Relaxed structures: P-3m1 Ge2Sb2Te5(0001) on Cc Cu2SiS3(010)

7 cells of Ge2Sb2Te5(0001) on 3 of Cu2SiS3(010), with [1-100] along [101]; the film is strained by +2.8% and +0.0% in the plane and −1.2% along its normal. The learned potential PET-MAD placed the film on the substrate, for up to three pairs of terminations. DFT then relaxed up to 6 Å on each side of the interface, with the rest of the substrate held and the rest of the film rigid, and the same atoms of each slab alone.

The interface (48 Cu, 28 Ge, 72 S, 28 Sb, 24 Si and 70 Te atoms), relaxed in r2SCAN+rVV10:
270
Lattice="4.2906 5.9656 0 -14.5086 5.9656 0 0 0 69.12" pbc="T T F"
S 0.128 2.326 7.239
S -8.114 8.292 7.239
S -1.847 8.292 7.239
S -10.439 5.192 7.371
S -4.173 5.192 7.371
S 2.093 5.192 7.371
Cu -0.395 0.334 8.117
Si -4.512 3.282 8.086
Si 1.754 3.282 8.086
Cu -8.637 6.299 8.117
Cu -2.371 6.299 8.117
Si -6.488 9.248 8.086
Cu -7.054 2.967 9.221
Cu -0.787 2.967 9.221
Cu -9.03 8.933 9.221
S -3.074 2.322 9.256
Cu -11.313 5.957 9.347
Cu -5.047 5.957 9.347
Cu 1.22 5.957 9.347
S -11.316 8.287 9.256
S -5.05 8.287 9.256
S -7.241 5.27 9.523
S -0.974 5.27 9.523
S -9.216 11.236 9.523
S 0.008 2.228 11.249
Cu -4.102 2.993 11.162
Si -14.412 6.096 11.212
Si -8.145 6.096 11.212
Si -1.879 6.096 11.212
S -8.235 8.194 11.249
S -1.968 8.194 11.249
Cu -12.345 8.959 11.162
Cu -6.078 8.959 11.162
S -10.24 5.309 11.319
S -3.974 5.309 11.319
S 2.293 5.309 11.319
S -7.11 5.3 13.007
S -0.844 5.3 13.007
S -9.086 11.265 13.007
S -3.135 2.234 13.1
Cu -7.253 2.99 13.137
Cu -0.987 2.99 13.137
Si -11.29 6.106 13.105
Si -5.024 6.106 13.105
Si 1.243 6.106 13.105
S -11.377 8.199 13.1
S -5.111 8.199 13.1
Cu -9.229 8.956 13.137
S -10.402 5.275 14.811
S -4.135 5.275 14.811
S 2.131 5.275 14.811
Cu -0.013 0.014 14.878
Cu -8.255 5.98 14.878
Cu -1.989 5.98 14.878
Cu -4.134 2.997 14.992
Cu 2.132 2.997 14.992
Cu -6.11 8.963 14.992
S -0.014 2.292 15.059
S -8.257 8.258 15.059
S -1.99 8.258 15.059
Cu -11.374 5.973 16.733
Cu -5.108 5.973 16.733
Cu 1.159 5.973 16.733
Si -7.169 3.124 16.764
Si -0.903 3.124 16.764
S -7.256 5.216 16.769
S -0.99 5.216 16.769
Si -9.145 9.089 16.764
S -9.232 11.182 16.769
S -2.989 2.317 16.863
S -11.231 8.283 16.863
S -4.965 8.283 16.863
S 0.144 2.317 18.54
S -8.098 8.283 18.54
S -1.832 8.283 18.54
Si -4.036 3.124 18.639
Si 2.231 3.124 18.639
S -10.389 5.216 18.634
S -4.123 5.216 18.634
S 2.143 5.216 18.634
Si -6.012 9.089 18.639
Cu 0.001 0.007 18.67
Cu -8.241 5.973 18.67
Cu -1.975 5.973 18.67
S -3.147 2.292 20.344
S -11.39 8.258 20.344
S -5.123 8.258 20.344
Cu -7.267 2.997 20.411
Cu -1.001 2.997 20.411
Cu -9.243 8.963 20.411
Cu -11.388 5.98 20.525
Cu -5.122 5.98 20.525
Cu 1.145 5.98 20.525
S -7.269 5.275 20.592
S -1.002 5.275 20.592
S -9.244 11.241 20.592
Si 0.085 0.141 22.298
S -0.002 2.234 22.303
Cu -4.12 2.99 22.266
Cu 2.146 2.99 22.266
Si -8.157 6.106 22.298
Si -1.891 6.106 22.298
S -8.244 8.199 22.303
S -1.978 8.199 22.303
Cu -6.096 8.956 22.266
S -10.243 5.3 22.396
S -3.977 5.3 22.396
S 2.289 5.3 22.396
S -7.106 5.288 24.08
S -0.852 5.322 24.105
S -11.389 8.19 24.142
S -5.087 8.194 24.148
S -9.092 11.273 24.074
S -3.114 2.248 24.171
Cu -0.959 2.992 24.243
Si -11.292 6.095 24.158
Si -5.01 6.097 24.183
Si 1.243 6.117 24.168
Cu -9.244 8.966 24.21
Cu -2.928 8.922 24.266
S -10.423 5.233 25.853
S -4.117 5.27 25.888
S 2.197 5.324 25.866
Cu 0.07 0.17 25.977
Cu -8.27 5.958 25.962
Cu -1.962 6.021 26.047
Cu -6.094 8.92 26.046
Cu -4.086 2.978 26.109
S -8.251 8.227 26.107
S 0.127 2.413 26.151
Cu -12.134 9.017 26.193
S -1.969 8.302 26.252
Si -9.787 9.198 27.13
Cu -11.826 6.133 27.337
Cu -5.486 6.302 27.327
Cu 0.895 6.287 27.421
Si -0.975 3.125 27.834
Si -7.472 3.203 27.75
S -7.386 5.292 27.944
S -9.427 11.104 27.909
S -2.965 2.425 27.996
S -1.001 5.24 27.953
S -5.112 8.395 28.01
S -11.318 8.161 28.118
Te 0.298 2.251 30.093
Te -2.429 8.688 30.509
Te -10.307 5.311 30.621
Te -3.01 4.626 30.672
Te 1.044 6.135 30.698
Te -6.496 7.053 30.763
Te -9.908 9.579 30.871
Sb -1.798 2.294 32.032
Sb -4.847 8.965 32.202
Sb -12.604 5.476 32.397
Sb -1.32 6.378 32.413
Sb 2.219 3.98 32.468
Sb -5.278 4.755 32.456
Sb -8.839 7.218 32.456
Te 3.488 5.956 34.3
Te -3.949 6.812 34.349
Te -7.423 9.416 34.314
Te -4.289 2.587 34.401
Te -0.408 4.302 34.387
Te -7.834 5.107 34.452
Te -11.36 7.691 34.467
Ge 0.835 1.921 36.046
Ge -6.609 2.774 36.046
Ge -2.698 4.478 36.046
Ge -10.142 5.33 36.046
Ge 1.214 6.183 36.046
Ge -6.23 7.035 36.046
Ge -9.763 9.591 36.046
Te -1.796 2.314 37.747
Te 2.116 4.019 37.747
Te -5.328 4.871 37.747
Te -12.772 5.723 37.747
Te -1.417 6.575 37.747
Te -8.86 7.428 37.747
Te -4.949 9.132 37.747
Ge -4.128 2.493 39.458
Ge -0.217 4.198 39.458
Ge -7.661 5.05 39.458
Ge 3.695 5.902 39.458
Ge -3.749 6.754 39.458
Ge -11.193 7.606 39.458
Ge -7.282 9.311 39.458
Te 0.714 2.023 41.104
Te -6.73 2.875 41.104
Te -2.819 4.58 41.104
Te -10.263 5.432 41.104
Te 1.093 6.284 41.104
Te -6.351 7.136 41.104
Te -9.884 9.693 41.104
Sb -1.668 2.253 43.107
Sb 2.243 3.958 43.107
Sb -5.201 4.81 43.107
Sb -12.645 5.662 43.107
Sb -1.289 6.515 43.107
Sb -8.733 7.367 43.107
Sb -4.822 9.071 43.107
Te -4.226 2.598 44.779
Te -0.315 4.303 44.779
Te -7.759 5.155 44.779
Te 3.597 6.007 44.779
Te -3.847 6.859 44.779
Te -11.291 7.712 44.779
Te -7.38 9.416 44.779
Te 0.707 1.981 47.83
Te -6.737 2.833 47.83
Te -2.825 4.537 47.83
Te -10.269 5.39 47.83
Te 1.086 6.242 47.83
Te -6.358 7.094 47.83
Te -9.89 9.651 47.83
Sb -1.69 2.209 49.51
Sb 2.222 3.914 49.51
Sb -5.222 4.766 49.51
Sb -12.666 5.618 49.51
Sb -1.31 6.47 49.51
Sb -8.754 7.322 49.51
Sb -4.843 9.027 49.51
Te -4.257 2.58 51.517
Te -0.345 4.284 51.517
Te -7.789 5.137 51.517
Te 3.566 5.989 51.517
Te -3.878 6.841 51.517
Te -11.321 7.693 51.517
Te -7.41 9.398 51.517
Ge 0.835 1.921 53.168
Ge -6.609 2.774 53.168
Ge -2.698 4.478 53.168
Ge -10.142 5.33 53.168
Ge 1.214 6.183 53.168
Ge -6.23 7.035 53.168
Ge -9.763 9.591 53.168
Te -1.796 2.314 54.869
Te 2.116 4.019 54.869
Te -5.328 4.871 54.869
Te -12.772 5.723 54.869
Te -1.417 6.575 54.869
Te -8.86 7.428 54.869
Te -4.949 9.132 54.869
Ge -4.128 2.493 56.58
Ge -0.217 4.198 56.58
Ge -7.661 5.05 56.58
Ge 3.695 5.902 56.58
Ge -3.749 6.754 56.58
Ge -11.193 7.606 56.58
Ge -7.282 9.311 56.58
Te 0.709 2.047 58.231
Te -6.735 2.899 58.231
Te -2.823 4.603 58.231
Te -10.267 5.455 58.231
Te 1.088 6.308 58.231
Te -6.356 7.16 58.231
Te -9.888 9.717 58.231
Sb -1.672 2.299 60.223
Sb 2.24 4.004 60.223
Sb -5.204 4.856 60.223
Sb -12.648 5.708 60.223
Sb -1.293 6.561 60.223
Sb -8.737 7.413 60.223
Sb -4.825 9.117 60.223
Te -4.228 2.664 61.903
Te -0.316 4.369 61.903
Te -7.76 5.221 61.903
Te 3.595 6.073 61.903
Te -3.848 6.925 61.903
Te -11.292 7.777 61.903
Te -7.381 9.482 61.903

The strained slab of P-3m1 Ge2Sb2Te5(0001) alone (28 Ge, 28 Sb and 70 Te atoms), relaxed in r2SCAN+rVV10:
126
Lattice="4.2906 5.9656 0 -14.5086 5.9656 0 0 0 44.8" pbc="T T F"
Te 0.667 1.931 6.809
Te -2.864 4.487 6.808
Te -10.31 5.34 6.809
Te 1.046 6.191 6.809
Te -6.395 7.045 6.809
Te -2.482 8.749 6.807
Te -9.929 9.599 6.808
Sb -1.719 2.172 8.489
Sb 2.194 3.876 8.489
Sb -5.25 4.729 8.489
Sb -12.697 5.581 8.488
Sb -1.342 6.434 8.49
Sb -8.782 7.284 8.488
Sb -4.869 8.99 8.487
Te -4.274 2.55 10.483
Te -0.364 4.253 10.48
Te -7.809 5.107 10.482
Te 3.549 5.958 10.482
Te -3.896 6.812 10.482
Te -11.339 7.663 10.479
Te -7.428 9.369 10.479
Ge 0.84 1.906 12.136
Ge -6.603 2.758 12.136
Ge -2.692 4.463 12.136
Ge -10.136 5.315 12.136
Ge 1.22 6.167 12.136
Ge -6.224 7.02 12.136
Ge -9.757 9.576 12.136
Te -1.79 2.299 13.837
Te 2.122 4.004 13.837
Te -5.322 4.856 13.837
Te -12.766 5.708 13.837
Te -1.411 6.56 13.837
Te -8.854 7.413 13.837
Te -4.943 9.117 13.837
Ge -4.122 2.478 15.548
Ge -0.211 4.182 15.548
Ge -7.655 5.035 15.548
Ge 3.701 5.887 15.548
Ge -3.743 6.739 15.548
Ge -11.187 7.591 15.548
Ge -7.276 9.296 15.548
Te 0.719 2.008 17.194
Te -6.724 2.86 17.194
Te -2.813 4.565 17.194
Te -10.257 5.417 17.194
Te 1.099 6.269 17.194
Te -6.345 7.121 17.194
Te -9.878 9.678 17.194
Sb -1.662 2.238 19.197
Sb 2.249 3.943 19.197
Sb -5.195 4.795 19.197
Sb -12.639 5.647 19.197
Sb -1.283 6.499 19.197
Sb -8.727 7.352 19.197
Sb -4.816 9.056 19.197
Te -4.221 2.583 20.869
Te -0.309 4.288 20.869
Te -7.753 5.14 20.869
Te 3.603 5.992 20.869
Te -3.841 6.844 20.869
Te -11.285 7.697 20.869
Te -7.374 9.401 20.869
Te 0.713 1.966 23.921
Te -6.731 2.818 23.921
Te -2.82 4.522 23.921
Te -10.263 5.374 23.921
Te 1.092 6.227 23.921
Te -6.352 7.079 23.921
Te -9.884 9.636 23.921
Sb -1.684 2.194 25.6
Sb 2.228 3.898 25.6
Sb -5.216 4.751 25.6
Sb -12.66 5.603 25.6
Sb -1.305 6.455 25.6
Sb -8.749 7.307 25.6
Sb -4.837 9.012 25.6
Te -4.251 2.565 27.607
Te -0.339 4.269 27.607
Te -7.783 5.121 27.607
Te 3.572 5.974 27.607
Te -3.872 6.826 27.607
Te -11.316 7.678 27.607
Te -7.404 9.383 27.607
Ge 0.84 1.906 29.258
Ge -6.603 2.758 29.258
Ge -2.692 4.463 29.258
Ge -10.136 5.315 29.258
Ge 1.22 6.167 29.258
Ge -6.224 7.02 29.258
Ge -9.757 9.576 29.258
Te -1.79 2.299 30.959
Te 2.122 4.004 30.959
Te -5.322 4.856 30.959
Te -12.766 5.708 30.959
Te -1.411 6.56 30.959
Te -8.854 7.413 30.959
Te -4.943 9.117 30.959
Ge -4.122 2.478 32.67
Ge -0.211 4.182 32.67
Ge -7.655 5.035 32.67
Ge 3.701 5.887 32.67
Ge -3.743 6.739 32.67
Ge -11.187 7.591 32.67
Ge -7.276 9.296 32.67
Te 0.715 2.031 34.321
Te -6.729 2.884 34.321
Te -2.817 4.588 34.321
Te -10.261 5.44 34.321
Te 1.094 6.293 34.321
Te -6.35 7.145 34.321
Te -9.882 9.701 34.321
Sb -1.666 2.284 36.313
Sb 2.246 3.989 36.313
Sb -5.198 4.841 36.313
Sb -12.642 5.693 36.313
Sb -1.287 6.545 36.313
Sb -8.731 7.397 36.313
Sb -4.819 9.102 36.313
Te -4.222 2.649 37.993
Te -0.31 4.353 37.993
Te -7.754 5.206 37.993
Te 3.601 6.058 37.993
Te -3.842 6.91 37.993
Te -11.286 7.762 37.993
Te -7.375 9.467 37.993
